Relaxed structures: GaAs/Al0.25Ga0.75As0.5625Sb0.4375 on GaAs(001)

Each layer is strained to the substrate's lattice, and an alloy is one quasirandom cell.

A superlattice of the two layers (Al7As39Ga41Sb9), relaxed in r2SCAN:
96
Lattice="7.9917 0 0 0 7.9917 0 0 0 35.08" pbc="T T T"
Ga 3.993 0.004 0.618
Ga 0.002 0.075 0.682
Ga 7.968 3.929 0.723
Ga 4.014 3.994 0.656
As 2.012 0.017 2.078
As 5.979 0.013 2.075
As 2.011 3.983 2.087
As 5.975 3.983 2.122
Ga 2.017 1.999 3.523
Ga 5.974 1.988 3.531
Ga 1.997 5.996 3.491
Ga 5.992 6.004 3.504
As 0.001 1.995 4.925
As 0.001 5.999 4.92
As 3.992 5.998 4.925
As 3.994 1.995 4.96
Ga 0.001 0 6.349
Ga -0.001 3.998 6.344
Ga 3.995 4.004 6.358
Ga 3.994 7.985 6.363
As 1.994 3.999 7.774
As 5.996 4 7.774
As 1.994 7.989 7.773
As 5.996 7.989 7.774
Ga 1.997 1.995 9.19
Ga 5.994 1.997 9.194
Ga 1.996 5.997 9.194
Ga 5.995 5.995 9.199
As 0.002 1.992 10.614
As 3.993 1.993 10.613
As 0.003 6 10.612
As 3.993 5.999 10.615
Ga 3.998 0 12.047
Ga 0.009 3.999 12.018
Ga 3.986 3.995 12.024
Ga 7.99 7.989 12.044
As 5.997 3.997 13.415
As 1.994 3.998 13.455
As 1.995 7.989 13.468
As 5.997 7.987 13.472
Ga 1.989 2.003 14.879
Ga 6.007 2.028 14.853
Ga 1.998 5.988 14.892
Ga 5.993 5.959 14.866
As 4.01 2.014 16.266
As 7.981 2.017 16.307
As 4.009 5.967 16.305
As 7.978 5.97 16.306
Al 4.08 0.014 17.658
Ga 3.992 3.968 17.745
Al 7.901 7.986 17.687
Ga 0.007 3.996 17.775
Sb 2.009 0.015 19.22
As 5.978 0.018 19.173
As 2.015 3.967 19.22
As 5.983 3.981 19.173
Ga 5.992 2.006 20.634
Ga 5.941 5.99 20.565
Ga 2.093 5.897 20.705
Al 1.997 2.089 20.79
As 4.046 2.014 22.132
As 7.937 2.013 22.144
As 4.067 5.979 22.127
Sb 7.96 5.981 22.188
Al 4.095 0.003 23.543
Ga 4.09 3.995 23.57
Ga 7.899 0.116 23.684
Ga 7.881 3.88 23.694
As 5.947 0.034 25.144
As 5.946 3.955 25.135
Sb 2.036 0.045 25.163
Sb 2.026 3.954 25.162
Ga 5.981 5.969 26.509
Ga 5.912 2.017 26.628
Ga 1.98 5.995 26.724
Ga 2.119 1.999 26.85
Sb 4.051 5.982 28.241
As 4.082 2.02 28.255
Sb 7.946 2.008 28.263
Sb 7.911 5.974 28.252
Al 4.121 0.117 29.748
Ga 4.031 3.904 29.818
Ga 7.975 3.993 29.932
Al 7.839 7.984 29.884
Sb 2.028 0.03 31.293
As 2.042 3.945 31.293
As 5.962 3.965 31.337
As 5.932 0.043 31.371
Ga 5.882 5.985 32.721
Ga 5.986 2.019 32.843
Ga 2.121 5.892 32.756
Al 1.996 2.089 32.89
Sb 7.988 5.976 34.231
As 4.002 2.02 34.292
As 7.978 2.024 34.294
As 4.009 5.973 34.282
